Relaxed structures: Pm-3m ScPd3(110) on Pm-3m LaSn3(110)

3 cells of ScPd3(110) on 2 of LaSn3(110), with [1-11] along [1-10]; the film is strained by −1.6% and −1.6% in the plane and +1.6% along its normal. The learned potential PET-MAD placed the film on the substrate, for up to three pairs of terminations. DFT then relaxed up to 6 Å on each side of the interface, with the rest of the substrate held and the rest of the film rigid, and the same atoms of each slab alone.

The interface (8 La, 45 Pd, 15 Sc and 24 Sn atoms), relaxed in r2SCAN+rVV10:
92
Lattice="0 6.7616 0 -9.5623 0 0 0 0 40.32" pbc="T T F"
Sn -7.196 1.555 6.775
Sn -2.415 1.555 6.775
Sn -4.81 6.716 7.802
Sn -0.029 6.716 7.802
La -4.788 3.381 8.318
La -0.006 3.381 8.318
Sn -7.167 1.441 9.746
Sn -2.385 1.441 9.746
Sn -7.176 5.01 9.999
Sn -2.394 5.01 9.999
La -4.782 0.038 11.598
La -0.001 0.038 11.598
Sn -4.789 3.389 11.554
Sn -0.008 3.389 11.554
Sn -7.172 1.69 13.206
Sn -2.391 1.69 13.206
Sn -7.172 5.071 13.206
Sn -2.391 5.071 13.206
Sn -9.503 0.087 14.883
Sn -4.78 0.077 14.868
La -4.796 3.464 14.866
La -0.013 3.468 14.878
Sn -7.171 1.708 16.524
Sn -2.411 1.685 16.53
Sn -7.179 4.945 16.617
Sn -2.398 4.91 16.619
La -9.545 6.684 18.098
La -4.776 6.666 18.081
Sn -8.845 2.72 19.361
Sn -4.049 2.577 19.556
Sn -2.269 4.956 19.562
Sn -7.037 5.082 19.679
Pd -6.43 2.692 20.811
Pd -3.089 0.392 20.871
Pd -8.015 0.499 20.865
Pd -1.562 2.654 20.864
Pd -9.512 4.943 20.881
Pd -4.668 4.884 20.86
Sc -5.539 0.41 22.291
Pd -0.758 0.419 22.293
Pd -3.964 2.632 22.315
Pd -7.125 4.933 22.36
Sc -8.764 2.677 22.491
Sc -2.329 4.912 22.541
Pd -7.922 0.413 23.726
Pd -3.165 0.417 23.734
Pd -6.327 2.667 23.711
Pd -4.75 4.91 23.732
Pd -1.583 2.649 23.755
Pd -9.505 4.934 23.758
Pd -5.545 0.412 25.138
Sc -0.759 0.418 25.173
Pd -8.724 2.667 25.178
Sc -3.962 2.662 25.216
Sc -7.125 4.922 25.222
Pd -2.359 4.922 25.192
Pd -7.933 0.414 26.584
Pd -3.152 0.414 26.584
Pd -6.339 2.668 26.584
Pd -1.558 2.668 26.584
Pd -9.527 4.922 26.584
Pd -4.746 4.922 26.584
Sc -5.543 0.414 28.009
Pd -0.761 0.414 28.009
Sc -8.73 2.668 28.009
Pd -3.949 2.668 28.009
Pd -7.136 4.922 28.009
Sc -2.355 4.922 28.009
Pd -7.933 0.414 29.416
Pd -3.151 0.417 29.415
Pd -6.338 2.671 29.415
Pd -1.559 2.668 29.416
Pd -9.526 4.925 29.415
Pd -4.746 4.922 29.416
Pd -5.542 0.416 30.84
Sc -0.759 0.415 30.821
Pd -8.729 2.67 30.84
Sc -3.947 2.669 30.821
Sc -7.134 4.923 30.821
Pd -2.354 4.924 30.84
Pd -7.93 0.42 32.3
Pd -3.153 0.412 32.295
Pd -6.341 2.666 32.295
Pd -1.555 2.674 32.3
Pd -9.528 4.92 32.295
Pd -4.742 4.927 32.3
Sc -5.538 0.418 33.498
Sc -8.726 2.672 33.498
Sc -2.351 4.926 33.498
Pd -0.762 0.415 33.594
Pd -3.95 2.669 33.594
Pd -7.137 4.923 33.594

The strained slab of Pm-3m ScPd3(110) alone (45 Pd and 15 Sc atoms), relaxed in r2SCAN+rVV10:
60
Lattice="0 6.7616 0 -9.5623 0 0 0 0 25.6" pbc="T T F"
Pd -3.169 0.423 6.51
Pd -7.93 0.451 6.51
Pd -6.357 2.677 6.51
Pd -1.555 2.705 6.51
Pd -9.544 4.931 6.51
Pd -4.742 4.958 6.51
Sc -5.55 0.437 7.82
Sc -8.737 2.691 7.82
Sc -2.362 4.945 7.82
Pd -0.768 0.437 7.851
Pd -3.956 2.691 7.851
Pd -7.143 4.945 7.851
Pd -7.942 0.436 9.261
Pd -3.157 0.438 9.261
Pd -6.345 2.692 9.261
Pd -1.567 2.69 9.261
Pd -9.532 4.946 9.261
Pd -4.755 4.944 9.261
Pd -5.55 0.437 10.672
Sc -0.769 0.437 10.658
Pd -8.738 2.691 10.672
Sc -3.956 2.691 10.658
Sc -7.144 4.944 10.658
Pd -2.363 4.945 10.672
Pd -7.941 0.437 12.074
Pd -3.16 0.437 12.074
Pd -6.347 2.691 12.074
Pd -1.566 2.691 12.074
Pd -9.535 4.944 12.074
Pd -4.754 4.944 12.074
Sc -5.551 0.437 13.498
Pd -0.769 0.437 13.498
Sc -8.738 2.691 13.498
Pd -3.957 2.691 13.498
Pd -7.144 4.944 13.498
Sc -2.363 4.944 13.498
Pd -7.941 0.437 14.906
Pd -3.159 0.44 14.905
Pd -6.346 2.693 14.905
Pd -1.567 2.691 14.906
Pd -9.534 4.947 14.905
Pd -4.754 4.945 14.906
Pd -5.55 0.439 16.329
Sc -0.767 0.438 16.31
Pd -8.737 2.692 16.329
Sc -3.955 2.692 16.31
Sc -7.142 4.946 16.31
Pd -2.362 4.946 16.329
Pd -7.938 0.442 17.789
Pd -3.161 0.435 17.785
Pd -6.349 2.688 17.785
Pd -1.563 2.696 17.789
Pd -9.536 4.942 17.785
Pd -4.75 4.95 17.789
Sc -5.546 0.441 18.987
Sc -8.734 2.695 18.987
Sc -2.359 4.949 18.987
Pd -0.77 0.438 19.084
Pd -3.958 2.692 19.084
Pd -7.145 4.946 19.084

The interface (8 La, 45 Pd, 15 Sc and 24 Sn atoms), relaxed in r2SCAN+rVV10:
92
Lattice="0 6.7616 0 -9.5623 0 0 0 0 40.32" pbc="T T F"
Sn -4.785 3.388 7.087
Sn -0.004 3.388 7.087
La -4.781 0.005 7.458
La 0 0.005 7.458
Sn -7.171 1.873 8.681
Sn -2.39 1.873 8.681
Sn -7.171 4.894 8.677
Sn -2.389 4.894 8.677
Sn -4.782 -0.001 10.616
Sn -0.001 -0.001 10.616
La -4.784 3.381 10.625
La -0.002 3.381 10.625
Sn -7.172 1.69 12.194
Sn -2.391 1.69 12.194
Sn -7.172 5.071 12.194
Sn -2.391 5.071 12.194
La -4.781 0 13.885
La 0 0 13.885
Sn -4.781 3.381 13.885
Sn 0 3.381 13.885
Sn -7.207 1.733 15.555
Sn -2.39 1.715 15.578
Sn -2.354 5.038 15.56
Sn -7.17 5.057 15.583
Sn -4.786 0.006 17.089
Sn -0.011 0.004 17.202
La -4.777 3.386 17.207
La -9.557 3.385 17.302
Sn -6.357 1.267 19.167
Sn -3.22 5.524 19.172
Sn -1.628 1.365 19.277
Sn -7.948 5.426 19.278
Pd -8.716 1.113 20.452
Pd -0.859 5.681 20.454
Pd -3.999 1.148 20.558
Pd -7.084 3.345 20.56
Pd -2.488 3.447 20.562
Pd -5.577 5.647 20.56
Sc -0.005 3.397 21.936
Pd -1.574 1.165 21.985
Pd -4.787 3.398 21.989
Pd -8 5.63 21.985
Sc -6.368 1.124 22.185
Sc -3.206 5.672 22.187
Pd -8.782 1.138 23.383
Pd -3.966 1.161 23.429
Pd -7.197 3.407 23.398
Pd -2.376 3.389 23.399
Pd -5.608 5.635 23.43
Pd -0.791 5.658 23.383
Sc -4.787 3.398 24.841
Pd -0.005 3.398 24.805
Pd -6.39 1.146 24.853
Sc -1.582 1.151 24.884
Sc -7.991 5.646 24.884
Pd -3.184 5.651 24.853
Pd -8.771 1.145 26.251
Pd -3.99 1.145 26.251
Pd -7.177 3.398 26.251
Pd -2.396 3.398 26.251
Pd -5.583 5.652 26.251
Pd -0.802 5.652 26.251
Sc -6.38 1.145 27.675
Pd -1.599 1.145 27.675
Pd -4.787 3.398 27.675
Sc -0.005 3.398 27.675
Pd -7.974 5.652 27.675
Sc -3.193 5.652 27.675
Pd -8.771 1.145 29.083
Pd -3.989 1.147 29.081
Pd -7.176 3.401 29.081
Pd -2.396 3.399 29.083
Pd -5.584 5.653 29.083
Pd -0.801 5.655 29.081
Pd -6.38 1.147 30.506
Sc -1.597 1.146 30.487
Sc -4.785 3.4 30.487
Pd -0.005 3.4 30.506
Sc -7.972 5.654 30.487
Pd -3.192 5.654 30.506
Pd -3.991 1.143 31.962
Pd -8.768 1.15 31.966
Pd -7.179 3.396 31.962
Pd -2.393 3.404 31.966
Pd -5.58 5.658 31.966
Pd -0.804 5.65 31.962
Sc -6.376 1.149 33.164
Sc -0.001 3.403 33.164
Sc -3.188 5.657 33.164
Pd -1.6 1.146 33.261
Pd -4.788 3.4 33.261
Pd -7.975 5.653 33.261

The interface (8 La, 45 Pd, 15 Sc and 24 Sn atoms), relaxed in r2SCAN+rVV10:
92
Lattice="0 6.7616 0 -9.5623 0 0 0 0 40.32" pbc="T T F"
Sn -7.181 1.438 7.087
Sn -2.399 1.438 7.087
Sn -7.173 5.315 7.11
Sn -2.392 5.315 7.11
Sn -4.784 6.759 8.496
Sn -0.003 6.759 8.496
La -4.783 3.378 8.632
La -0.002 3.378 8.632
Sn -7.167 1.723 10.306
Sn -2.386 1.723 10.306
Sn -7.171 5.033 10.312
Sn -2.39 5.033 10.312
La -4.781 0 11.94
La 0 0 11.94
Sn -4.781 3.381 11.94
Sn 0 3.381 11.94
Sn -7.172 1.69 13.63
Sn -2.391 1.69 13.63
Sn -7.172 5.071 13.63
Sn -2.391 5.071 13.63
La -0.004 3.376 15.25
La -4.787 3.384 15.258
Sn -9.431 6.727 15.31
Sn -4.724 6.743 15.36
Sn -2.406 1.586 16.816
Sn -7.175 1.612 16.881
Sn -7.169 5.14 16.996
Sn -2.402 5.114 16.983
La -0.13 0.131 18.694
La -4.876 0.165 18.855
Sn -3.014 3.162 19.227
Sn -7.802 3.204 19.344
Pd -7.079 0.881 20.609
Pd -2.233 0.881 20.635
Pd -5.377 3.077 20.557
Pd -0.635 3.13 20.566
Pd -3.702 5.304 20.681
Pd -8.555 5.381 20.69
Pd -4.631 0.826 21.992
Pd -1.368 5.402 22.018
Pd -7.776 3.111 22.081
Sc -6.154 5.343 22.101
Sc -9.416 0.907 22.175
Sc -2.987 3.092 22.239
Pd -2.228 0.848 23.476
Pd -6.98 0.852 23.456
Pd -5.393 3.094 23.454
Pd -0.606 3.136 23.473
Pd -8.573 5.368 23.481
Pd -3.787 5.373 23.477
Pd -9.376 0.865 24.894
Sc -4.607 0.856 24.921
Sc -7.776 3.111 24.94
Pd -3.003 3.111 24.916
Pd -6.184 5.362 24.883
Sc -1.4 5.372 24.912
Pd -6.985 0.858 26.31
Pd -2.204 0.858 26.31
Pd -5.391 3.112 26.31
Pd -0.61 3.112 26.31
Pd -8.578 5.366 26.31
Pd -3.797 5.366 26.31
Sc -9.375 0.858 27.734
Pd -4.594 0.858 27.734
Pd -7.782 3.112 27.734
Sc -3 3.112 27.734
Sc -6.188 5.366 27.734
Pd -1.407 5.366 27.734
Pd -6.984 0.861 29.14
Pd -2.204 0.859 29.142
Pd -5.391 3.113 29.142
Pd -0.609 3.115 29.14
Pd -8.579 5.367 29.142
Pd -3.796 5.369 29.14
Sc -4.592 0.86 30.546
Sc -7.78 3.114 30.546
Sc -1.405 5.368 30.546
Pd -9.374 0.86 30.565
Pd -3 3.114 30.565
Pd -6.187 5.368 30.565
Pd -6.986 0.856 32.02
Pd -2.2 0.864 32.025
Pd -5.388 3.118 32.025
Pd -0.611 3.11 32.02
Pd -8.575 5.372 32.025
Pd -3.799 5.364 32.02
Sc -9.371 0.863 33.223
Sc -2.996 3.116 33.223
Sc -6.183 5.37 33.223
Pd -4.595 0.86 33.319
Pd -7.783 3.113 33.319
Pd -1.408 5.367 33.319
